Relaxed structures: Pnma BaI2(100) on P-31m PbSb2O6(10-12)

1 cell of BaI2(100) on 1 of PbSb2O6(10-12), with [010] along [1-210]; the film is strained by +0.5% and −0.5% in the plane and +0.1% along its normal. The learned potential PET-MAD placed the film on the substrate, for up to three pairs of terminations. DFT then relaxed up to 6 Å on each side of the interface, with the rest of the substrate held and the rest of the film rigid, and the same atoms of each slab alone.

The interface (10 Ba, 20 I, 48 O, 8 Pb and 16 Sb atoms), relaxed in r2SCAN+rVV10:
102
Lattice="5.3133 0 0 0 10.6449 0 0 0 53.76" pbc="T T F"
O 3.21 9.744 6.708
O 2.01 6.441 6.787
Sb 2.952 7.926 7.379
O 1.049 0.903 7.511
Pb 2.6 4.227 7.842
O 4.58 7.273 7.988
O 3.675 1.866 8.08
Sb 2.655 0.141 8.345
O 2.054 8.884 8.834
O 0.671 3.404 8.983
Sb 0.031 1.456 9.102
O 4.318 10.419 9.399
O 3.611 4.772 9.915
O 1.678 0.772 10.004
Pb 5.303 8.169 10.003
O 1.007 5.769 10.472
Sb 0 4.079 10.769
O 4.684 2.213 10.852
O 3.289 7.26 11.372
Sb 2.641 5.4 11.572
O 1.64 3.695 11.844
Pb 2.657 1.4 12.33
O 1.008 8.787 12.251
O 4.305 4.657 12.409
O 3.664 9.747 12.809
Sb 2.657 8.048 13.101
O 2.016 6.166 13.286
O 0.641 0.611 13.686
Sb 0 9.374 13.872
O 4.305 7.675 14.164
O 3.664 2.12 14.563
Pb 0 5.378 14.643
O 1.649 8.635 14.722
O 1.008 3.08 15.121
Sb 0 1.381 15.413
O 4.672 10.144 15.599
O 3.297 4.589 15.999
Sb 2.657 2.707 16.184
O 1.649 1.008 16.476
O 1.008 6.099 16.876
O 4.305 1.968 17.034
Pb 2.657 9.356 16.955
O 3.664 7.058 17.434
Sb 2.657 5.359 17.726
O 2.016 3.477 17.912
O 0.641 8.567 18.311
Sb 0 6.685 18.497
O 4.305 4.986 18.789
O 3.664 10.077 19.189
Pb 0 2.689 19.268
O 1.649 5.946 19.347
O 1.023 0.387 19.725
Sb 0.005 9.334 20.025
O 4.667 7.465 20.223
O 3.353 1.907 20.677
Sb 2.658 0.042 20.808
O 1.622 9.001 21.168
O 1.117 3.429 21.613
Pb 2.637 6.613 21.645
O 4.322 9.95 21.639
O 3.77 4.344 22.187
Sb 2.755 2.643 22.446
O 2.023 0.786 22.534
Sb 0.114 3.95 23.242
O 0.693 5.865 23.186
O 3.693 7.59 23.448
O 4.387 2.249 23.541
Pb 0.143 10.069 23.738
O 1.754 3.208 24.097
Sb 4.821 6.656 24.608
O 4.683 4.686 24.966
O 0.558 8.053 25.292
I 3.011 10.399 25.765
Ba 3.084 3.12 26.423
I 3.091 6.567 26.935
Ba 0.452 8.945 27.796
I 0.432 1.828 28.173
I 0.578 6.084 29.688
I 3.134 9.699 30.043
I 3.185 3.245 31.024
Ba 0.526 1.229 31.994
Ba 3.183 6.552 31.964
I 0.527 8.567 32.933
I 0.527 4.294 33.962
I 3.182 0.727 34.442
I 3.179 7.095 35.479
Ba 3.182 3.788 36.414
Ba 0.525 9.111 36.447
I 0.524 1.774 37.383
I 0.524 6.047 38.423
I 3.182 9.613 38.896
I 3.185 3.245 39.928
Ba 0.526 1.229 40.898
Ba 3.183 6.552 40.868
I 0.527 8.567 41.837
I 0.525 4.218 42.913
I 3.185 0.725 43.496
I 3.179 7.181 44.377
Ba 0.521 9.146 45.212
Ba 3.18 3.842 45.538
I 0.523 1.637 46.723
I 0.53 5.798 47.029

The strained slab of Pnma BaI2(100) alone (10 Ba and 20 I atoms), relaxed in r2SCAN+rVV10:
30
Lattice="5.3133 0 0 0 10.6449 0 0 0 34.56" pbc="T T F"
I 3.152 0.504 6.692
I 3.153 6.946 7.042
Ba 0.496 9.175 8.171
Ba 3.158 3.801 8.483
I 0.502 1.862 9.341
I 0.502 6.052 10.248
I 3.154 9.585 10.811
I 3.159 3.261 11.874
Ba 0.501 1.245 12.843
Ba 3.157 6.568 12.814
I 0.502 8.583 13.782
I 0.501 4.31 14.812
I 3.156 0.743 15.291
I 3.154 7.111 16.328
Ba 3.156 3.804 17.263
Ba 0.499 9.127 17.296
I 0.498 1.79 18.233
I 0.498 6.063 19.272
I 3.156 9.629 19.745
I 3.159 3.261 20.778
Ba 0.501 1.245 21.747
Ba 3.157 6.568 21.718
I 0.502 8.583 22.686
I 0.499 4.234 23.763
I 3.159 0.741 24.346
I 3.153 7.197 25.226
Ba 0.495 9.162 26.062
Ba 3.154 3.858 26.387
I 0.497 1.653 27.572
I 0.505 5.814 27.878

The interface (10 Ba, 20 I, 48 O, 8 Pb and 16 Sb atoms), relaxed in r2SCAN+rVV10:
102
Lattice="5.3133 0 0 0 10.6449 0 0 0 56" pbc="T T F"
O 3.21 9.744 7.312
O 2.01 6.441 7.391
Sb 2.952 7.926 7.984
O 1.049 0.903 8.116
Pb 2.6 4.227 8.447
O 4.58 7.273 8.592
O 3.675 1.866 8.685
Sb 2.655 0.141 8.95
O 2.054 8.884 9.438
O 0.671 3.404 9.588
Sb 0.031 1.456 9.707
O 4.318 10.419 10.003
O 3.611 4.772 10.52
O 1.678 0.772 10.609
Pb 5.303 8.169 10.607
O 1.007 5.769 11.077
Sb 0 4.079 11.373
O 4.684 2.213 11.457
O 3.289 7.26 11.977
Sb 2.641 5.4 12.177
O 1.64 3.695 12.449
Pb 2.657 1.4 12.934
O 1.008 8.787 12.855
O 4.305 4.657 13.014
O 3.664 9.747 13.413
Sb 2.657 8.048 13.705
O 2.016 6.166 13.891
O 0.641 0.611 14.291
Sb 0 9.374 14.476
O 4.305 7.675 14.768
O 3.664 2.12 15.168
Pb 0 5.378 15.247
O 1.649 8.635 15.326
O 1.008 3.08 15.726
Sb 0 1.381 16.018
O 4.672 10.144 16.204
O 3.297 4.589 16.603
Sb 2.657 2.707 16.789
O 1.649 1.008 17.081
O 1.008 6.099 17.481
O 4.305 1.968 17.639
Pb 2.657 9.356 17.56
O 3.664 7.058 18.038
Sb 2.657 5.359 18.331
O 2.016 3.477 18.516
O 0.641 8.567 18.916
Sb 0 6.685 19.101
O 4.305 4.986 19.394
O 3.664 10.077 19.793
Pb 0 2.689 19.872
O 1.649 5.946 19.951
O 1 0.385 20.33
Sb 5.312 9.327 20.639
O 4.668 7.465 20.83
O 3.282 1.906 21.219
Sb 2.651 0.025 21.383
O 1.654 8.981 21.695
O 0.976 3.381 22.106
Pb 2.517 6.684 22.324
O 4.315 9.972 22.263
O 3.611 4.359 22.693
Sb 2.635 2.655 22.945
O 1.986 0.775 23.104
O 0.47 5.864 23.445
Sb 5.285 3.966 23.719
O 4.266 2.298 24.03
Pb 0.051 10.571 24.397
O 0.397 8.364 24.46
O 1.637 3.237 24.561
O 3.082 6.661 24.774
Sb 4.94 6.772 25.034
O 4.952 4.742 25.547
Ba 2.431 4.664 26.582
I 2.772 10.255 26.568
I 5.298 6.971 27.853
Ba 0.132 0.195 28.966
I 2.821 2.62 29.283
I 2.789 9.054 30.597
I 0.156 5.427 31.337
I 0.149 1.34 32.174
Ba 2.804 3.356 33.143
Ba 0.147 8.678 33.114
I 2.805 6.663 34.082
I 2.805 0.291 35.112
I 0.146 3.857 35.591
I 0.144 8.135 36.628
Ba 0.146 0.796 37.563
Ba 2.802 6.119 37.596
I 2.802 2.811 38.533
I 2.802 9.183 39.572
I 0.147 5.617 40.045
I 0.149 1.34 41.078
Ba 2.804 3.356 42.047
Ba 0.147 8.678 42.018
I 2.805 6.663 42.986
I 2.808 0.251 43.857
I 0.148 3.904 44.459
I 0.145 8.186 45.696
Ba 0.151 0.912 46.139
Ba 2.812 5.725 46.578
I 2.81 2.247 47.764
I 0.155 5.445 48.646

The strained slab of Pnma BaI2(100) alone (10 Ba and 20 I atoms), relaxed in r2SCAN+rVV10:
30
Lattice="5.3133 0 0 0 10.6449 0 0 0 35.84" pbc="T T F"
I 2.811 0.158 6.854
I 0.154 7.598 7.758
Ba 0.155 0.415 8.919
Ba 2.81 6.242 9.339
I 2.807 2.879 9.811
I 2.807 9.239 11.041
I 0.152 5.581 11.641
I 0.151 1.357 12.511
Ba 2.806 3.373 13.48
Ba 0.149 8.695 13.451
I 2.807 6.68 14.42
I 2.807 0.308 15.449
I 0.148 3.875 15.928
I 0.146 8.152 16.965
Ba 0.148 0.814 17.9
Ba 2.804 6.136 17.934
I 2.803 2.829 18.87
I 2.804 9.2 19.909
I 0.149 5.634 20.382
I 0.151 1.357 21.415
Ba 2.806 3.373 22.384
Ba 0.149 8.695 22.355
I 2.807 6.68 23.324
I 2.809 0.268 24.194
I 0.15 3.921 24.796
I 0.147 8.203 26.033
Ba 0.153 0.93 26.476
Ba 2.814 5.742 26.916
I 2.812 2.264 28.101
I 0.157 5.462 28.983
